Relaxed surfaces of Ta3SbSe6 (P6322)

Miller indices refer to the conventional cell with roughly a = 6.0 Å, c = 14.5 Å. A slab's termination, or an adsorbate's site, needn't be the most stable one. Unless it was free, the lattice is the bulk crystal's, which may come from another functional.

A (0001) slab (4 Sb, 24 Se and 12 Ta atoms), relaxed in r2SCAN+rVV10:
40
Lattice="5.9981 0 0 0 10.3891 0 0 0 29.3918" pbc="T T F"
Sb 3.093 8.687 7.934
Se 0.809 8.662 9.34
Se 4.086 0.221 9.445
Se 1.023 1.763 9.406
Se 3.975 3.44 9.439
Se 0.988 5.154 9.355
Se 4.082 6.711 9.382
Ta 2.98 8.638 10.961
Ta 0.076 0.021 11.073
Ta 2.933 1.784 11.14
Ta 0.014 3.47 11.06
Ta 2.914 5.165 11.058
Ta 0.052 6.89 11.056
Se 3.962 6.942 12.648
Se 1.046 8.656 12.701
Se 4.031 10.281 12.68
Se 0.878 1.735 12.815
Se 4.042 3.578 12.759
Se 1.003 5.173 12.768
Sb 3.049 1.722 14.504
Sb 5.948 6.916 14.888
Se 2.122 6.93 16.577
Se 4.955 8.773 16.633
Se 1.996 10.368 16.624
Se 5.036 1.747 16.744
Se 1.953 3.461 16.691
Se 4.966 5.087 16.712
Ta 2.948 1.696 18.336
Ta 2.923 5.215 18.319
Ta 0.066 6.978 18.252
Ta 2.985 8.664 18.332
Ta 0.085 10.359 18.334
Ta 0.019 3.444 18.431
Se 4.911 5.416 19.947
Se 4.915 1.517 20.01
Se 1.976 6.957 19.985
Se 5.022 8.635 19.953
Se 2.011 10.349 20.036
Se 2.19 3.467 20.051
Sb 5.904 3.492 21.458

A (10-11) slab (6 Sb, 36 Se and 18 Ta atoms), relaxed in r2SCAN+rVV10 with the first 24 atoms held:
60
Lattice="5.9981 0 0 2.9991 15.3946 0 0 0 29.2691" pbc="T T F"
Se 7.972 12.054 11.831
Se 7.034 7.823 12.039
Ta 5.998 13.642 12.34
Se 4.035 4.067 12.64
Se 7.972 15.23 12.849
Ta 5.998 5.677 13.164
Se 4.962 11.506 13.36
Se 3.937 7.223 13.712
Ta 2.999 13.082 13.979
Se 1.026 3.519 14.169
Sb 5.998 9.063 14.377
Se 5.061 14.624 14.538
Ta 2.999 5.068 14.785
Se 8.06 10.907 15.032
Sb 5.998 1.073 15.192
Se 7.024 6.618 15.401
Ta 5.998 12.449 15.591
Se 3.937 2.913 15.858
Se 7.961 14.025 16.21
Ta 5.998 4.459 16.406
Se 4.973 10.301 16.721
Se 4.035 6.07 16.929
Ta 2.999 11.889 17.23
Se 1.036 2.314 17.53
Se 4.985 14.122 6.842
Sb 2.297 1.335 7.244
Se 6.83 5.564 7.497
Sb 3.353 9.374 8.034
Ta 3.086 15.274 8.092
Se 7.896 13.154 8.496
Ta 2.565 6.816 8.56
Se 6.903 9.046 8.858
Se 4.104 5.036 9.341
Ta 5.893 14.755 9.263
Se 4.908 1.131 9.812
Ta 6.14 6.692 9.893
Se 4.979 12.572 10.189
Se 4.104 8.354 10.418
Ta 3.038 14.204 10.728
Se 1.016 4.598 11.059
Se 1.97 0.443 11.345
Ta 2.99 6.19 11.488
Se 4.946 13.511 17.718
Ta 2.99 3.963 18.064
Se 1.999 9.697 18.186
Se 6.998 5.541 18.519
Ta 6.036 11.312 18.818
Se 4.046 1.803 19.232
Se 8.083 12.8 19.471
Ta 6.063 3.436 19.638
Se 5.125 9.043 19.891
Sb 5.749 14.443 20.146
Se 4.04 5.009 20.281
Ta 3.114 10.569 20.299
Se 0.969 1.061 20.906
Ta 2.489 3.074 20.916
Se 5.091 12.12 21.15
Sb 7.351 8.665 21.505
Se 0.887 4.524 21.966
Se 2.183 10.767 22.621

A (11-20) slab (8 Sb, 48 Se and 24 Ta atoms), relaxed in r2SCAN+rVV10 with the first 34 atoms held:
80
Lattice="10.3891 0 0 0 14.4918 0 0 0 26.9066" pbc="T T F"
Se 1.681 1.666 11.387
Se 5.251 1.666 11.397
Se 5.138 12.825 11.397
Se 8.708 12.825 11.387
Se 8.652 1.666 11.485
Se 1.737 12.825 11.485
Ta 0 0 12.423
Ta 3.463 0.026 12.423
Sb 3.463 3.623 12.423
Ta 0 7.246 12.423
Ta 3.463 7.219 12.423
Ta 6.926 7.272 12.423
Sb 6.926 10.869 12.423
Ta 6.926 14.465 12.423
Se 5.251 5.579 13.448
Se 8.652 5.579 13.36
Se 1.737 8.912 13.36
Se 5.138 8.912 13.448
Se 1.681 5.579 13.458
Se 8.708 8.912 13.458
Se 0.057 1.666 14.396
Se 6.875 1.666 14.386
Se 3.514 12.825 14.386
Se 10.332 12.825 14.396
Se 3.457 1.666 14.484
Se 6.932 12.825 14.484
Ta 5.195 0 15.422
Ta 8.658 0.026 15.422
Sb 8.658 3.623 15.422
Ta 5.195 7.246 15.422
Ta 8.658 7.219 15.422
Ta 1.732 7.272 15.422
Sb 1.732 10.869 15.422
Ta 1.732 14.465 15.422
Se 5.261 7.241 7.259
Se 10.386 7.252 7.603
Se 10.355 1.498 8.149
Se 6.932 1.569 8.182
Se 3.456 12.921 8.185
Se 0.032 12.995 8.151
Se 3.502 1.577 8.359
Se 6.886 12.91 8.362
Sb 8.675 3.211 9.21
Sb 1.714 11.279 9.214
Ta 1.801 0.01 9.394
Ta 8.587 14.482 9.39
Ta 5.195 0 9.457
Ta 5.212 7.246 9.559
Ta 8.935 7.244 9.66
Ta 1.435 7.252 9.672
Se 3.393 5.571 10.268
Se 6.997 8.939 10.276
Se 6.984 5.591 10.379
Se 3.403 8.892 10.36
Se 0.001 5.398 10.614
Se 10.371 9.095 10.616
Se 3.459 5.509 16.26
Se 6.916 8.969 16.285
Se 0.11 5.542 16.391
Se 6.851 5.51 16.405
Se 3.546 8.975 16.421
Se 10.315 8.931 16.463
Se 1.665 1.844 17.318
Se 4.983 12.641 17.434
Se 8.808 12.608 17.408
Se 5.042 1.573 17.648
Se 8.691 1.688 17.749
Ta 6.939 14.348 17.673
Ta 3.079 14.309 17.855
Ta 0.174 14.403 17.988
Ta 7.061 7.145 18.321
Ta 10.381 7.173 18.298
Ta 3.283 7.279 18.254
Sb 3.109 4.544 18.755
Sb 6.376 9.812 18.764
Se 8.845 5.549 19.398
Se 1.638 13.276 19.627
Se 5.07 6.051 19.698
Se 1.722 8.408 19.746
Se 8.549 8.751 19.668

A (11-21) slab (8 Sb, 48 Se and 24 Ta atoms), relaxed in r2SCAN+rVV10 with the first 33 atoms held:
80
Lattice="10.3891 0 0 5.1945 14.7989 0 0 0 25.9185" pbc="T T F"
Ta 5.195 6.488 11.121
Ta 8.658 6.462 11.116
Ta 12.121 6.514 11.126
Se 10.332 12.159 11.247
Se 13.903 12.161 11.237
Se 6.932 12.141 11.334
Se 3.457 4.666 11.701
Se 6.875 4.646 11.798
Se 10.446 4.648 11.788
Se 1.681 0.626 11.913
Se 5.251 0.624 11.923
Sb 12.121 10.036 11.855
Se 8.652 0.606 12.009
Se 6.932 7.93 12.377
Se 3.514 7.91 12.473
Se 10.332 7.912 12.463
Ta 5.195 13.583 12.589
Ta 8.658 13.609 12.595
Ta 12.121 13.557 12.584
Sb 3.463 2.332 13.324
Ta 3.463 5.854 14.053
Ta 6.926 5.906 14.063
Ta 10.389 5.88 14.058
Se 5.138 11.551 14.184
Se 8.708 11.554 14.174
Se 12.127 11.534 14.271
Se 8.652 4.058 14.638
Se 1.681 4.038 14.735
Se 5.251 4.04 14.724
Se 6.875 0.019 14.85
Sb 6.926 9.428 14.792
Se 0.057 0.016 14.86
Se 3.457 -0.001 14.946
Sb 3.626 2.398 7.013
Se 1.819 4.387 7.552
Se 8.646 4.268 7.737
Se 5.194 12.854 8.097
Se 8.661 13.044 8.087
Se 12.081 12.787 8.31
Se 5.102 3.908 8.577
Se 10.333 1.035 8.692
Se 6.965 1.087 8.74
Se 5.188 7.645 8.764
Se 8.682 7.653 8.82
Se 12.055 7.675 8.785
Sb 6.991 11.14 8.845
Ta 10.417 5.715 9.057
Ta 3.419 5.781 9.066
Ta 6.936 5.761 9.052
Se 3.42 1.261 9.312
Ta 6.89 14.142 9.643
Ta 10.443 14.144 9.693
Ta 13.79 14.124 9.664
Sb 8.662 2.719 9.95
Se 12.127 7.363 15.218
Se 5.129 7.32 15.397
Se 8.716 7.32 15.421
Ta 6.918 12.964 15.539
Ta 10.391 12.977 15.52
Ta 13.862 12.998 15.489
Sb 8.671 2.021 16.5
Ta 5.208 5.28 16.951
Ta 8.592 5.282 16.996
Ta 12.193 5.266 16.998
Se 10.131 10.7 17.11
Se 13.907 10.91 17.202
Se 3.503 3.505 17.689
Sb 12.14 8.302 17.775
Ta 11.804 12.439 17.813
Se 6.903 14.459 17.808
Se 6.958 3.47 17.864
Se 10.348 3.532 17.887
Ta 5.544 12.39 17.931
Se 13.858 14.092 17.942
Ta 8.409 12.402 17.995
Se 10.231 14.319 18.044
Se 6.886 6.588 18.359
Se 3.473 6.526 18.53
Se 10.427 6.468 18.533
Se 6.948 10.911 19.349

A (11-22) slab (8 Sb, 48 Se and 24 Ta atoms), relaxed in r2SCAN+rVV10 with the first 28 atoms held:
80
Lattice="10.3891 0 0 0 15.6841 0 0 0 26.0045" pbc="T T F"
Se 3.514 11.1 11.408
Se 10.332 11.096 11.417
Se 6.932 11.062 11.499
Sb 3.463 1.054 11.617
Sb 1.732 8.896 11.617
Se 6.932 6.729 11.735
Se 3.514 6.692 11.826
Se 10.332 6.696 11.816
Se 0.057 14.175 12.692
Se 6.875 14.179 12.682
Se 3.457 14.142 12.773
Ta 0 4.401 13.002
Ta 3.463 4.377 12.992
Ta 6.926 4.426 13.012
Ta 1.732 12.219 12.992
Ta 5.195 12.243 13.002
Ta 8.658 12.268 13.012
Se 8.652 2.503 13.231
Se 1.681 2.465 13.322
Se 5.251 2.469 13.313
Se 5.138 9.949 14.188
Se 8.708 9.953 14.179
Se 1.737 9.915 14.27
Sb 6.926 7.749 14.388
Sb 8.658 15.591 14.388
Se 1.737 5.582 14.506
Se 5.138 5.549 14.587
Se 8.708 5.545 14.597
Se 1.636 8.381 6.845
Se 8.673 4.994 7.426
Se 5.019 5.048 7.547
Se 1.693 4.613 7.741
Ta 0.221 6.652 7.881
Ta 3.049 6.732 8.092
Ta 6.878 6.593 8.304
Se 5.213 12.632 8.468
Se 8.671 12.573 8.489
Se 1.718 12.431 8.639
Sb 6.914 10.686 8.805
Sb 8.67 2.411 9.025
Se 4.952 8.142 9.117
Se 8.858 8.051 9.149
Se 5.127 15.362 9.836
Se 8.713 15.326 9.906
Se 1.797 15.417 9.887
Ta 1.716 5.549 10.229
Ta 8.72 5.533 10.181
Ta 5.135 5.615 10.221
Ta 6.946 13.469 10.229
Ta 0.075 13.411 10.277
Ta 3.402 13.44 10.266
Se 3.471 3.634 10.451
Se 6.809 3.59 10.53
Se 0.093 3.538 10.562
Se 5.288 13.106 15.442
Se 1.615 13.054 15.475
Se 8.666 13.01 15.553
Ta 5.27 3.233 15.727
Ta 8.596 3.205 15.738
Ta 1.751 3.176 15.775
Ta 10.329 11.029 15.783
Ta 3.525 11.111 15.824
Ta 6.91 11.095 15.776
Se 6.992 1.227 16.117
Se 3.519 1.318 16.098
Se 10.322 1.283 16.169
Se 10.146 8.503 16.888
Se 3.664 8.593 16.855
Sb 3.475 14.233 16.98
Sb 1.719 5.958 17.2
Se 6.913 4.214 17.366
Se 0.018 4.012 17.537
Se 3.476 4.071 17.516
Ta 1.684 10.052 17.701
Ta 8.243 9.912 17.913
Ta 5.416 9.993 18.123
Se 6.887 12.032 18.264
Se 10.213 11.596 18.457
Se 3.479 11.651 18.578
Se 6.831 8.263 19.16
